Relaxed point defects in Sr3N21Ti14 (P3)

Each is one defect in a periodic cell, named by the atoms that it adds and removes. Nearby atoms may have rearranged, and its site needn't be the most stable one. Unless it was free, the lattice is the bulk crystal's, which may come from another functional.

One interstitial H atom (HN21Sr3Ti14), relaxed in r2SCAN with the lattice free:
39
Lattice="3.9889 6.9089 0 3.9889 -6.9089 0 0 0 -8.5372" pbc="T T T"
N 0.018 -0.013 -6.682
N 3.454 -3.963 -6.518
N 5.71 -1.972 -6.518
N 2.858 -1.014 -6.518
N 5.153 0.95 -6.532
N 2.273 1.968 -6.532
N 4.595 3.953 -6.532
Ti 4.007 2.29 -5.715
Ti 5.164 -3.6 -5.595
Ti 2.317 -2.676 -5.595
Ti 4.54 -0.672 -5.595
Ti 1.731 0.318 -5.639
Ti 6.853 1.304 -5.639
Ti 3.438 5.248 -5.639
N 4.584 -5.306 -4.281
N 4.007 -2.316 -4.272
N 1.13 -1.321 -4.281
N 6.308 -0.322 -4.281
N 3.422 0.646 -4.292
N 5.723 2.605 -4.292
N 2.876 3.618 -4.292
Ti 3.404 -3.946 -2.956
Ti 5.721 -2.024 -2.956
Ti 2.897 -0.978 -2.956
Ti 5.2 0.949 -3.014
Ti 2.25 1.927 -3.014
Ti 4.572 3.993 -3.014
Ti 0.018 -0.013 -2.94
N 5.141 -3.647 -2.083
N 2.288 -2.633 -2.083
N 4.593 -0.669 -2.083
N 1.721 0.333 -1.978
N 6.845 1.288 -1.978
N 4.007 2.29 -2.042
N 3.455 5.249 -1.978
H 4.007 2.29 -1.024
Sr 4.717 -4.903 -0.005
Sr 1.412 -1.637 -0.005
Sr 5.892 -0.408 -0.005
